Relaxed surfaces of Th2Rh6Be (Fm-3m)

Miller indices refer to the conventional cell with roughly a = 8.4 Å. A slab's termination, or an adsorbate's site, needn't be the most stable one. Unless it was free, the lattice is the bulk crystal's, which may come from another functional.

A (111) slab (2 Be, 12 Rh and 4 Th atoms), relaxed in RPBE:
18
Lattice="5.9967 0 0 -2.9983 5.1933 0 0 0 23.0801" pbc="T T F"
Th 0 0 7.914
Rh 2.998 0.103 7.894
Rh 1.588 2.545 7.894
Rh 4.409 2.545 7.894
Be 0 3.462 9.101
Th 2.998 1.731 10.287
Rh 0 1.642 10.378
Rh -1.576 4.372 10.378
Rh 1.576 4.372 10.378
Rh 1.422 0.821 12.703
Rh 4.574 0.821 12.703
Rh 2.998 3.551 12.703
Th 0 3.462 12.793
Be 2.998 1.731 13.98
Th 0 0 15.166
Rh -1.41 2.648 15.186
Rh 1.41 2.648 15.186
Rh 0 5.091 15.186

A (111) slab with H added as an adsorbate (6 Be, 1 H, 36 Rh and 12 Th atoms), relaxed in RPBE with the first 27 atoms held:
55
Lattice="0 10.3865 0 -8.995 5.1933 0 0 0 23.0801" pbc="T T F"
Rh -4.409 2.545 6.644
Rh -1.588 2.545 6.644
Rh -5.997 5.296 6.644
Rh 0 5.296 6.644
Rh -7.407 7.739 6.644
Rh -4.586 7.739 6.644
Rh -1.41 7.739 6.644
Rh -2.998 10.489 6.644
Rh -7.585 12.932 6.644
Th 0 0 6.664
Th -2.998 5.193 6.664
Th -5.997 10.387 6.664
Be -5.997 3.462 7.851
Be 0 3.462 7.851
Be -2.998 8.655 7.851
Th -2.998 1.731 9.037
Th -5.997 6.924 9.037
Th 0 6.924 9.037
Rh 0 1.642 9.128
Rh -7.573 4.372 9.128
Rh -4.421 4.372 9.128
Rh -1.576 4.372 9.128
Rh -2.998 6.835 9.128
Rh -7.419 9.565 9.128
Rh -4.574 9.565 9.128
Rh -1.422 9.565 9.128
Rh -5.997 12.029 9.128
Rh -4.419 6.013 11.432
Rh 0 8.747 11.432
Rh -4.577 11.207 11.432
Th -5.997 3.462 11.543
Th 0 3.462 11.546
Rh -3 3.552 11.455
Rh -7.573 6.013 11.455
Rh -1.578 6.015 11.455
Rh -5.995 8.745 11.455
Th -2.998 8.655 11.543
Rh -7.417 11.208 11.455
Rh -1.422 11.206 11.455
Be -5.979 6.914 12.721
Be 0 6.945 12.721
Be -3.016 12.107 12.721
Rh -4.552 2.706 13.937
Rh -6.065 5.091 13.938
Th -3.014 5.202 13.916
Rh -1.621 7.782 13.937
Rh -4.443 7.9 13.938
Rh -2.929 10.284 13.937
Th -5.981 10.395 13.916
Th 0.001 10.368 13.916
Rh -7.373 12.974 13.937
Rh -1.403 2.653 13.96
Rh -0.001 5.082 13.96
Rh -7.593 7.846 13.961
H 0 3.462 14.97

A (111) slab with H added as an adsorbate (6 Be, 1 H, 36 Rh and 12 Th atoms), relaxed in RPBE with the first 27 atoms held:
55
Lattice="0 10.3865 0 -8.995 5.1933 0 0 0 23.0801" pbc="T T F"
Rh -4.409 2.545 6.644
Rh -1.588 2.545 6.644
Rh -5.997 5.296 6.644
Rh 0 5.296 6.644
Rh -7.407 7.739 6.644
Rh -4.586 7.739 6.644
Rh -1.41 7.739 6.644
Rh -2.998 10.489 6.644
Rh -7.585 12.932 6.644
Th 0 0 6.664
Th -2.998 5.193 6.664
Th -5.997 10.387 6.664
Be -5.997 3.462 7.851
Be 0 3.462 7.851
Be -2.998 8.655 7.851
Th -2.998 1.731 9.037
Th -5.997 6.924 9.037
Th 0 6.924 9.037
Rh 0 1.642 9.128
Rh -7.573 4.372 9.128
Rh -4.421 4.372 9.128
Rh -1.576 4.372 9.128
Rh -2.998 6.835 9.128
Rh -7.419 9.565 9.128
Rh -4.574 9.565 9.128
Rh -1.422 9.565 9.128
Rh -5.997 12.029 9.128
Rh -4.418 6.019 11.446
Rh -4.584 11.202 11.424
Rh -8.99 13.938 11.446
Rh -1.419 0.818 11.454
Th -5.995 3.468 11.542
Th -0.004 3.46 11.539
Rh -2.999 3.556 11.454
Rh -7.568 6.022 11.468
Rh -1.567 6.015 11.468
Rh -5.997 8.745 11.454
Th -2.993 8.653 11.542
Rh -7.419 11.207 11.454
Be -5.981 6.935 12.74
Be -8.978 12.126 12.74
Be -3.027 12.101 12.703
Rh -1.456 2.622 13.918
Rh -4.557 2.687 13.936
Rh -0.064 5.047 13.939
Rh -6.008 5.093 13.929
Th -3.006 5.201 13.93
Rh -7.654 7.807 13.939
Rh -1.591 7.83 13.929
Rh -4.412 7.888 13.944
Rh -2.95 10.289 13.936
Th -5.977 10.398 13.899
Rh -7.368 13.008 13.944
Th -8.992 15.569 13.93
H -8.177 9.128 15.07

A (111) slab with H added as an adsorbate (6 Be, 1 H, 36 Rh and 12 Th atoms), relaxed in RPBE with the first 27 atoms held:
55
Lattice="0 10.3865 0 -8.995 5.1933 0 0 0 23.0801" pbc="T T F"
Rh -4.409 2.545 6.644
Rh -1.588 2.545 6.644
Rh -5.997 5.296 6.644
Rh 0 5.296 6.644
Rh -7.407 7.739 6.644
Rh -4.586 7.739 6.644
Rh -1.41 7.739 6.644
Rh -2.998 10.489 6.644
Rh -7.585 12.932 6.644
Th 0 0 6.664
Th -2.998 5.193 6.664
Th -5.997 10.387 6.664
Be -5.997 3.462 7.851
Be 0 3.462 7.851
Be -2.998 8.655 7.851
Th -2.998 1.731 9.037
Th -5.997 6.924 9.037
Th 0 6.924 9.037
Rh 0 1.642 9.128
Rh -7.573 4.372 9.128
Rh -4.421 4.372 9.128
Rh -1.576 4.372 9.128
Rh -2.998 6.835 9.128
Rh -7.419 9.565 9.128
Rh -4.574 9.565 9.128
Rh -1.422 9.565 9.128
Rh -5.997 12.029 9.128
Rh -1.409 0.813 11.443
Rh -2.998 3.567 11.443
Rh -4.588 11.2 11.443
Th -5.988 3.457 11.536
Th -0.008 3.457 11.536
Rh -7.565 6.014 11.452
Rh -4.424 6.021 11.452
Rh -1.572 6.021 11.452
Rh -6.001 8.737 11.452
Th -2.998 8.665 11.536
Rh -7.427 11.207 11.452
Rh -8.991 13.931 11.452
Be -2.998 1.731 12.691
Be -5.997 6.924 12.751
Be 0 6.924 12.751
Rh -5.95 5.068 13.928
Rh -0.046 5.068 13.928
Th -8.964 5.175 13.918
Th -2.998 5.229 13.918
Rh -7.627 7.812 13.928
Rh -4.413 7.893 13.928
Rh -1.584 7.893 13.928
Th -6.028 10.369 13.918
Rh -7.364 13.005 13.928
Rh -4.551 2.628 14.003
Rh -1.445 2.628 14.003
Rh -2.998 10.324 14.003
H -2.998 1.731 14.578

A (111) slab with CO added as an adsorbate (6 Be, 1 C, 1 O, 36 Rh and 12 Th atoms), relaxed in RPBE with the first 27 atoms held:
56
Lattice="0 10.3865 0 -8.995 5.1933 0 0 0 23.0801" pbc="T T F"
Rh -4.409 2.545 6.644
Rh -1.588 2.545 6.644
Rh -5.997 5.296 6.644
Rh 0 5.296 6.644
Rh -7.407 7.739 6.644
Rh -4.586 7.739 6.644
Rh -1.41 7.739 6.644
Rh -2.998 10.489 6.644
Rh -7.585 12.932 6.644
Th 0 0 6.664
Th -2.998 5.193 6.664
Th -5.997 10.387 6.664
Be -5.997 3.462 7.851
Be 0 3.462 7.851
Be -2.998 8.655 7.851
Th -2.998 1.731 9.037
Th -5.997 6.924 9.037
Th 0 6.924 9.037
Rh 0 1.642 9.128
Rh -7.573 4.372 9.128
Rh -4.421 4.372 9.128
Rh -1.576 4.372 9.128
Rh -2.998 6.835 9.128
Rh -7.419 9.565 9.128
Rh -4.574 9.565 9.128
Rh -1.422 9.565 9.128
Rh -5.997 12.029 9.128
Rh -1.422 0.821 11.422
Rh -1.576 6.014 11.422
Rh -5.997 8.74 11.423
Th 0 3.461 11.543
Rh -3 3.552 11.471
Rh -7.57 6.014 11.473
Rh -4.423 6.014 11.473
Th -2.998 8.654 11.543
Rh -7.418 11.206 11.471
Rh -4.576 11.206 11.471
Th -5.997 13.847 11.538
Rh -8.993 13.939 11.471
Be -2.966 1.713 12.73
Be -0.032 6.906 12.73
Be -5.997 6.961 12.741
Th -0.063 0.037 13.918
Rh -1.478 2.769 13.949
Th -2.936 5.231 13.918
Rh -1.52 7.962 13.949
Rh -8.863 10.281 13.947
Th -5.997 10.31 13.917
Rh -3.13 10.281 13.946
Rh -5.997 5.049 13.971
Rh -7.66 7.727 13.952
Rh -4.333 7.727 13.952
Rh -7.377 13.048 13.972
Rh -4.617 13.048 13.973
C -5.998 13.844 15.392
O -5.997 13.842 16.592
